Relaxed structures: amorphous As15Te61S24

A learned potential made each cell by melting and quenching, and DFT then relaxed it at 0 K.

A cell of the glass, with its volume free (As14S23Te59), relaxed in r2SCAN+rVV10:
96
Lattice="14.6467 0 0 0 14.6467 0 0 0 14.6467" pbc="T T T"
Te 3.228 1.764 0.144
S 10.727 10.519 0.143
Te 14.132 2.481 0.277
As 9.884 8.578 0.531
As 11.608 1.557 0.646
Te 13.686 7.907 0.876
As 13.873 13.062 1.023
As 7.947 3.139 1.32
As 11.009 4.584 1.334
S 1.162 14.141 1.458
S 8.827 5.194 1.603
Te 3.477 7.103 1.72
Te 3.067 12.758 1.978
Te 7.944 13.344 2.102
Te 14.426 5.089 2.24
Te 6.539 10.231 2.403
S 11.143 2.628 2.611
Te 3.066 2.936 2.627
S 6.115 3.584 2.576
Te 10.604 12.559 2.595
S 13.645 11.743 2.726
Te 6.035 7.465 2.841
Te 11.333 8.754 2.789
Te 0.454 9.391 3.422
As 5.832 1.527 3.593
Te 0.486 2.679 3.661
Te 1.365 6.723 4.039
Te 2.811 10.939 4.248
S 7.88 1.196 4.593
Te 10.81 6.702 4.623
Te 11.329 14.335 4.575
Te 8.368 9.829 5.198
S 7.573 12.07 5.38
S 5.041 2.432 5.53
S 8.101 4.323 5.464
Te 0.713 13.348 5.719
Te 3.598 8.542 6.06
Te 5.159 12.311 6.248
Te 13.401 11.103 6.34
As 7.165 2.414 6.371
Te 6.858 6.137 6.417
Te 11.393 4.169 6.646
As 10.354 13.011 6.642
Te 1.675 2.092 6.676
Te 11.93 8.233 6.81
Te 13.964 0.731 7.061
As 5.55 9.877 7.342
S 9.825 0.441 7.397
Te 3.817 5.723 7.688
Te 13.846 4.997 7.838
Te 1.139 8.715 7.816
Te 9.539 9.387 7.818
S 12.266 12.529 7.908
Te 2.424 12.758 7.892
Te 2.926 0.728 8.832
Te 8.005 6.663 8.844
Te 4.753 3.447 8.945
S 6.735 0.375 9.049
S 7.481 11.256 9.149
S 4.386 9.745 9.245
Te 11.473 3.079 9.259
Te 1.667 6.414 9.374
As 8.963 0.355 9.493
Te 13.388 8.867 9.572
S 9.143 2.618 9.746
Te 12.516 6.178 10
S 4.542 12.773 10.495
As 5.848 10.85 10.602
Te 6.665 4.779 10.756
Te 9.604 12.027 10.955
As 6.311 14.046 11.073
Te 10.567 9.474 11.225
Te 14.567 12.065 11.2
Te 1.464 3.438 11.327
Te -0.001 0.081 11.486
Te 4.756 6.807 11.638
S 5.207 1.134 12.037
Te 11.859 0.475 12.056
Te 9.132 5.808 12.216
Te 2.239 8.746 12.179
Te 8.209 8.365 12.341
Te 13.634 3.909 12.545
S 11.209 12.949 12.759
Te 3.403 4.058 13.198
S 8.429 0.399 13.341
Te 11.633 6.902 13.773
S 6.984 3.385 13.887
Te 14.551 11.095 13.86
As 6.398 1.208 14.017
Te 1.236 6.849 13.981
S 5.927 12.707 13.997
S 10.676 3.27 14.118
Te 5.918 10.202 14.249
Te 2.77 10.678 14.215
As 8.196 12.918 14.151
Te 5.659 7.003 14.383

A cell of the glass, with its volume free (As16S25Te63), relaxed in r2SCAN+rVV10:
104
Lattice="15.1132 0 0 0 15.1132 0 0 0 15.1132" pbc="T T T"
Te 10.317 2.488 0.014
S 14.575 6.85 0.702
Te 12.423 13.954 0.831
Te 6.815 2.584 0.901
Te 14.674 4.413 0.956
Te 2.845 4.577 0.986
Te 9.705 13.489 1.051
Te 3.441 1.45 1.334
Te 14.576 10.073 1.282
Te 8.912 6.514 1.539
Te 0.809 0.788 1.825
Te 9.317 9.25 1.993
Te 5.563 10.647 1.991
As 4.134 14.027 1.957
Te 5.579 4.82 2.108
S 6.349 14.227 2.22
As 0.616 7.667 2.462
Te 1.379 12.063 2.852
As 6.615 1.161 3.175
Te 3.385 9.693 3.321
Te 1.724 5.202 3.377
Te 12.197 8.361 3.4
S 8.84 0.966 3.529
Te 12.893 14.602 3.468
Te 10.264 5.438 3.621
As 12.327 2.096 3.824
Te 12.516 11.181 4.109
Te 4.553 7.091 4.198
Te 8.954 12.122 4.203
S 14.332 7.545 4.255
S 14.304 2.957 4.449
Te 3.087 13.879 4.383
Te 0.977 1.184 4.573
Te 7.132 8.253 4.637
Te 15.014 11.279 5.133
As 8.899 14.617 5.289
Te 4.884 3.924 5.548
S 6.675 14.351 5.63
Te 8.844 6.601 5.843
S 11.359 1.937 5.873
S 4.387 1.646 6.125
S 9.663 11.198 6.317
Te 12.422 5.616 6.669
S 7.895 2.126 6.827
Te 1.942 6.632 6.815
S 12.053 13.85 6.756
As 12.948 0.81 7.079
S 4.643 9.4 7.116
As 6.188 0.744 7.303
Te 3.547 11.53 7.309
Te 12.44 8.272 7.425
As 7.747 11.561 7.576
Te 0.666 2.831 7.792
As 4.165 4.664 8.011
Te 13.686 12.626 8.024
S 5.431 6.517 8.222
As 3.566 7.94 8.515
S 8.69 13.42 8.513
As 7.698 3.521 8.623
Te 1.11 9.924 8.559
Te 10.894 4.732 8.772
Te 0.416 5.509 8.85
Te 2.295 0.911 8.972
S 11.864 1.114 9.056
S 5.556 3.129 9.15
S 7.966 9.973 9.254
Te 5.134 12.612 9.386
Te 14.133 8.229 9.626
S 10.98 10.99 9.66
S 8.604 2.039 10.153
As 13.335 2.093 10.448
As 12.281 12.714 10.357
S 12.553 4.346 10.458
Te 8.061 13.286 10.846
Te 0.69 14.78 10.785
Te 4.651 10.289 10.851
As 9.146 10.815 10.974
Te 1.962 10.864 11.119
S 14.063 11.515 11.112
Te 5.196 0.927 11.489
Te 10.877 7.639 11.475
Te 6.595 6.943 11.647
Te 3.838 4.68 11.718
S 11.959 1.203 12.067
Te 9.003 5.679 12.123
Te 2.875 7.163 12.125
Te 7.413 2.522 12.166
Te 1.165 3.779 12.241
Te 1.198 1.215 13.099
S 11.776 12.617 13.203
As 13.678 11.517 13.363
Te 13.164 4.53 13.649
Te 4.877 14.517 13.742
Te 11.983 8.414 13.841
Te 6.877 12.617 13.909
As 12.702 1.94 14.058
S 0.04 13.212 14.074
Te 9.006 0.242 14.212
Te 2.186 11.98 14.197
Te 5.124 10.251 14.331
Te 6.251 6.283 14.415
S 1.152 9.787 14.651
Te 10.405 10.53 14.752
Te 3.836 7.568 14.89

A cell of the glass, with its volume free (As14S23Te59), relaxed in r2SCAN+rVV10:
96
Lattice="14.5393 0 0 0 14.5393 0 0 0 14.5393" pbc="T T T"
Te 6.341 6.643 0.001
Te 8.811 8.11 0.141
Te 11.386 5.025 0.184
S 3.706 11.186 0.212
Te 4.316 13.644 0.335
Te 11.69 0.827 0.534
Te 9.354 12.633 0.478
Te 14.353 10.168 0.677
S 0.527 3.483 1.123
Te 8.867 0.944 1.283
S 8.646 3.572 1.325
Te 7.275 10.984 1.726
As 1.612 1.59 1.791
Te 2.479 8.113 1.911
Te 12.712 8.293 1.9
S 11.059 12.006 2.111
S 3.129 5.839 2.409
Te 14.483 12.262 2.502
Te 5.833 13.13 2.73
As 1.129 4.81 2.891
S 9.818 6.324 2.881
Te 6.371 8.311 2.93
S 0.164 0.811 3.385
Te 11.768 3.073 3.407
As 9.004 4.173 3.429
As 9.995 10.534 3.518
Te 2.393 11.758 3.585
Te 5.563 2.404 3.834
Te 6.284 5.087 3.805
S 2.392 3.265 3.94
Te 11.008 0.49 4.528
Te 14.162 7.712 4.489
S 9.778 7.363 4.636
S 4.675 8.684 4.616
Te 7.963 1.345 4.696
S 11.96 10.648 4.706
S 8.797 11.924 4.936
As 0.861 1.972 5.228
Te 12.412 4.363 5.724
Te 1.582 10.145 5.725
S 2.611 0.656 5.763
As 12.122 8.756 5.933
S 2.075 5.422 6.301
As 6.152 8.541 6.295
Te 9.709 5.277 6.367
Te 13.753 14.11 6.452
Te 6.678 5.868 6.645
Te 4.858 12.792 6.554
As 10.19 12.012 6.728
Te 11.471 1.088 7.223
Te 8.61 2.707 7.284
S 4.535 3.19 7.344
Te 0.793 7.309 7.27
Te 9.381 9.678 7.675
Te 13.525 10.108 7.818
Te 2.569 11.863 7.77
As 3.236 1.359 7.873
S 4.567 8.48 7.887
Te 8.546 13.635 8.104
As 2.977 4.601 8.207
S 1.603 2.773 8.589
Te 6.493 11.908 8.682
Te 12.839 5.877 8.838
Te 0.489 14.014 8.943
S 7.549 6.97 9
Te 11.405 9.465 9.596
As 6.042 8.489 9.665
Te 9.03 3.102 10.239
Te 13.029 0.951 10.312
Te 6.263 1.497 10.31
As 0.556 5.674 10.312
As 5.571 5.2 10.594
S 1.249 7.705 10.738
Te 10.922 5.211 10.773
Te 11.338 13.318 10.777
Te 3.699 10.623 10.929
S 4.742 7.214 11.037
Te 8.498 11.343 11.351
Te 3.049 14.136 11.593
S 3.815 4.231 11.714
Te 13.909 9.444 11.688
Te 1.238 11.687 11.815
Te 8.655 8.638 11.929
S 14.486 4.738 12.246
Te 1.555 1.679 12.503
Te 7.523 5.059 12.474
Te 12.591 11.896 12.836
Te 6.932 1.864 12.926
Te 6.515 12.706 12.962
Te 11.422 2.827 13.105
As 5.112 10.424 13.211
Te 2.246 7.67 13.66
Te 3.523 5.102 13.944
Te 13.732 6.413 13.954
S 5.121 1.769 14.398
Te 0.338 0.108 14.467

A cell of the glass, with its volume free (As16S25Te63), relaxed in r2SCAN+rVV10:
104
Lattice="15.0425 0 0 0 15.0425 0 0 0 15.0425" pbc="T T T"
Te 10.091 14.425 0.085
Te 1.421 7.332 0.202
Te 2.313 12.556 0.285
Te 6.622 1.629 0.385
Te 7.951 5.6 0.535
Te 1.702 1.158 0.555
Te 14.663 12.348 0.773
Te 0.756 3.733 0.878
Te 11.157 11.888 0.92
S 9.967 4.343 1.291
Te 12.283 8.877 1.303
Te 7.674 14.16 1.45
As 13.248 3.282 1.639
S 13.142 5.504 2.109
S 7.759 10.414 2.111
Te 14.047 14.733 2.086
Te 3.677 11.367 2.51
As 10.926 5.853 2.634
Te 1.681 8.95 2.582
Te 3.874 4.211 2.679
S 2.181 0.81 2.924
As 6.537 8.614 2.865
Te 6.528 4.864 3.073
As 4.282 1.59 3.152
S 5.01 13.421 3.193
As 9.53 9.63 3.289
S 9.628 1.475 3.547
S 13.486 2.493 3.773
Te 12.573 13.156 3.849
Te 13.576 8.879 3.859
S 8.287 7.924 4.156
As 9.088 14.449 4.224
Te 3.401 7.821 4.475
S 5.277 9.588 4.492
Te 1.82 12.807 4.603
S 10.97 4.788 4.703
As 13.264 4.48 4.855
S 9.502 11.223 4.918
Te 1.533 5.434 4.993
As 6.18 12.79 5.067
S 11.595 8.454 5.224
S 7.009 14.892 5.166
As 10.188 2.009 5.719
Te 4.117 1.409 5.776
As 8.004 4.78 5.835
Te 0.506 10.896 6.06
Te 1.441 2.033 6.221
As 11.124 10.417 6.312
Te 12.807 14.46 6.279
S 10.006 14.851 6.386
S 8.082 2.621 6.483
S 5.88 5.158 6.622
Te 15.027 7.032 6.658
Te 0.684 14.415 6.794
S 4.808 13.143 6.894
Te 13.359 3.197 7.181
S 8.939 6.001 7.564
S 9.635 9.338 7.61
Te 2.743 4.633 8.019
As 6.511 6.84 7.976
Te 3.709 7.263 8.227
Te 2.053 10.287 8.34
Te 5.383 11.287 8.344
S 13.406 9.532 8.484
Te 11.931 6.251 8.811
Te 14.739 5.294 8.871
Te 10.594 2.21 9.062
As 13.252 11.637 9.262
Te 7.88 11.835 9.358
Te 8.204 0.856 9.527
Te 12.386 0.081 9.602
Te 4.691 0.135 9.842
Te 5.547 2.86 9.796
As 10.171 9.491 9.807
Te 14.754 1.369 10.045
S 11.074 11.575 9.957
S 6.527 5.846 10.054
Te 1.674 12.38 10.088
Te 9.148 5.964 10.213
As 12.446 8.41 10.205
Te 3.033 3.826 10.733
Te 0.772 7.385 10.752
S 6.081 8.951 11.098
Te 4.289 7.303 11.365
Te 14.553 11.484 11.547
Te 7.231 12.808 11.929
Te 11.81 3.728 12.023
S 2.981 9.275 11.989
Te 9.069 14.883 12.081
Te 3.506 0.263 12.319
Te 6.728 2.802 12.401
As 4.95 10.374 12.555
Te 0.45 5.481 12.746
Te 14.984 0.766 12.759
Te 9.319 6.832 13.091
Te 8.833 9.584 13.183
Te 12.8 5.957 13.35
Te 11.21 10.961 13.331
Te 12.423 1.569 13.58
Te 4.66 3.81 13.902
Te 5.101 6.773 14.294
Te 5.37 14.458 14.255
S 5.451 9.463 14.483
Te 14.477 9.095 14.568

A cell of the glass, with its volume free (As14S23Te59), relaxed in r2SCAN+rVV10:
96
Lattice="14.6459 0 0 0 14.6459 0 0 0 14.6459" pbc="T T T"
Te 13.111 14.519 0.005
Te 3.701 4.055 0.339
Te 8.656 14.394 0.441
Te 0.443 12.589 0.532
Te 0.532 1.644 0.722
Te 14.493 8.41 0.729
Te 4.552 14.165 0.667
Te 6.516 1.458 0.774
S 9.5 9.325 1.075
Te 9.885 2.537 1.349
Te 6.247 7.731 1.305
As 11.465 10.387 1.291
Te 10.666 5.198 1.784
Te 3.259 6.46 2.094
Te 2.603 10.617 2.107
Te 0.505 5.993 2.242
As 8.438 11.113 2.173
S 10.473 12.163 2.283
S 7.094 4.189 3.423
Te 3.456 2.303 3.495
Te 0.837 2.958 3.591
Te 8.39 6.183 3.645
S 11.612 7.716 3.635
S 5.649 13.328 3.576
S 0.512 14.116 3.777
S 8.839 14.405 3.773
Te 3.086 14.005 4.025
S 12.078 0.284 4.072
Te 12.009 4.084 4.108
Te 2.8 8.49 4.193
Te 5.895 9.733 4.155
S 8.268 10.488 4.338
S 11.422 9.452 4.704
Te 13.551 10.574 4.652
As 8.204 2.824 4.922
S 6.374 1.559 5.233
As 10.489 13.848 5.235
As 7.032 13.975 5.21
As 12.488 6.365 5.255
As 13.7 14.011 5.456
Te 2.99 11.442 5.58
Te 6.555 7.419 5.659
Te 3.803 6.12 5.837
Te 1.151 4.773 6
S 10.738 6.427 6.738
S 10.135 0.767 6.912
Te 7.832 4.393 7.126
S 4.822 13.98 7.082
Te 14.486 10.029 7.238
Te 13.947 1.42 7.254
Te 1.131 12.446 7.392
Te 5.308 3.277 7.499
Te 1.699 2.626 7.704
S 8.754 12.384 7.791
Te 5.005 11.35 7.883
As 12.094 7.565 8.107
S 5.032 8.874 8.587
Te 8.229 9.115 8.623
Te 10.94 9.837 8.644
As 9.888 14.016 8.708
As 5.97 0.119 8.792
Te 4.188 5.403 8.849
S 12.1 13.257 8.81
S 0.714 7.084 9.139
Te 10.068 3.012 9.775
Te 8.166 6.717 9.943
Te 14.253 5.139 9.993
S 1.964 10.007 10.005
Te 6.887 12.308 9.953
S 4.149 0.352 10.072
Te 11.603 6.244 10.378
Te 12.596 2.05 10.645
As 4.248 9.402 10.624
Te 0.499 14.044 10.916
As 12.502 13.998 10.897
As 1.221 8.185 11.074
Te 4.965 4.015 11.31
S 3.381 7.463 11.479
Te 11.989 8.76 11.675
S 5.278 12.382 11.897
As 5.272 0.006 12.023
Te 8.613 3.621 12.033
Te 6.816 8.291 12.066
Te 9.473 11.672 12.302
Te 9.17 14.423 12.355
Te 2.493 3.973 12.506
Te 1.093 11.843 12.485
S 3.461 0.312 13.304
Te 9.497 5.949 13.525
Te 11.984 11.467 13.46
Te 11.561 2.506 13.624
Te 6.017 5.925 13.65
Te 12.238 7.093 13.985
Te 5.487 9.888 14.318
Te 2.621 9.179 14.382
Te 13.775 3.949 14.47

A cell of the glass, with its volume free (As16S25Te63), relaxed in r2SCAN+rVV10:
104
Lattice="15.0161 0 0 0 15.0161 0 0 0 15.0161" pbc="T T T"
S 4.454 3.72 0.021
Te 6.611 10.965 0.257
As 3.326 1.753 0.443
Te 9.417 8.812 0.604
Te 2.307 10.166 0.65
As 0.541 14.428 0.633
S 8.043 14.786 0.744
S 10.26 5.174 0.767
As 12.283 0.686 0.921
Te 1.472 5.8 0.863
As 11.437 7.089 0.979
Te 6.814 3.057 1.522
S 13.874 2.136 1.628
Te 11.189 10.738 1.562
Te 14.866 12.14 1.891
As 3.564 4.533 2.053
Te 5.458 14.404 2.426
S 2.527 2.581 2.46
Te 1.629 8.452 2.747
Te 8.933 1.73 2.923
As 12.729 3.591 2.955
Te 7.103 10.872 2.99
Te 7.51 6.572 3.115
Te 4.87 7.912 3.057
Te 9.365 12.319 3.208
S 11.649 7.015 3.256
Te 2.865 14.17 3.451
Te 13.097 13.387 3.611
As 12.905 8.888 3.779
S 14.604 4.323 3.967
Te 3.591 11.714 4.521
Te 7.109 0.072 4.636
S 12.159 2.287 4.74
Te 6.575 4.572 4.89
Te 2.37 5.864 4.904
Te 9.102 8.065 4.882
Te 1.247 10.39 4.946
Te 9.145 3.62 5.031
S 11.621 9.963 5.342
S 14.045 7.863 5.539
Te 10.646 14.603 5.733
As 14.219 2.892 5.773
Te 4.54 7.47 5.806
Te 14.755 13.623 5.842
Te 3.447 1.311 6.105
Te 7.185 9.442 6.333
Te 5.909 13.378 6.92
Te 1.687 4.331 7.124
Te 12.693 4.526 7.131
As 12.833 9.045 7.062
Te 12.859 0.06 7.447
Te 5.41 2.712 7.501
Te 9.404 13.109 7.672
S 11.416 7.396 7.861
Te 2.675 9.551 7.863
Te 3.329 14.231 7.898
S 7.052 5.828 8.187
Te 7.647 0.166 8.3
Te 14.766 5.854 8.43
Te 0.486 11.191 8.652
Te 7.205 8.193 8.881
S 10.627 10.389 8.877
Te 8.96 4.62 8.952
Te 10.576 1.688 9.114
S 0.346 2.369 9.066
Te 0.534 14.951 9.185
As 11.004 8.406 9.865
Te 4.168 2.366 10.039
Te 7.246 11.191 10.065
Te 11.668 12.469 10.103
Te 3.464 8.486 10.309
S 13.139 8.723 10.604
Te 4.537 11.513 10.833
As 0.859 3.324 11.067
Te 5.281 4.593 11.17
Te 1.151 11.871 11.243
S 4.728 13.968 11.208
Te 11.438 0.321 11.284
As 12.863 4.952 11.345
Te 7.847 3.775 11.466
Te 8.109 7.221 11.875
S 13.814 3.02 12.009
Te 8.834 14.437 12.044
Te 1.74 1.092 12.206
Te 1.199 9.208 12.214
Te 8.497 9.994 12.237
S 10.957 4.654 12.542
Te 11.878 11.637 12.68
S 14.048 6.216 12.809
As 12.728 8.08 12.775
As 5.913 13.936 13.094
S 5.621 1.119 13.492
Te 2.723 6.581 13.586
S 14.175 9.345 13.882
S 1.744 13.559 14.014
Te 9.962 13.222 14.241
S 1.433 2.29 14.313
Te 6.971 6.63 14.331
S 13.662 14.748 14.382
As 7.686 1.562 14.461
As 11.884 4.081 14.536
S 10.934 2.035 14.607
Te 4.725 8.437 14.668
Te 4.243 12.539 14.849
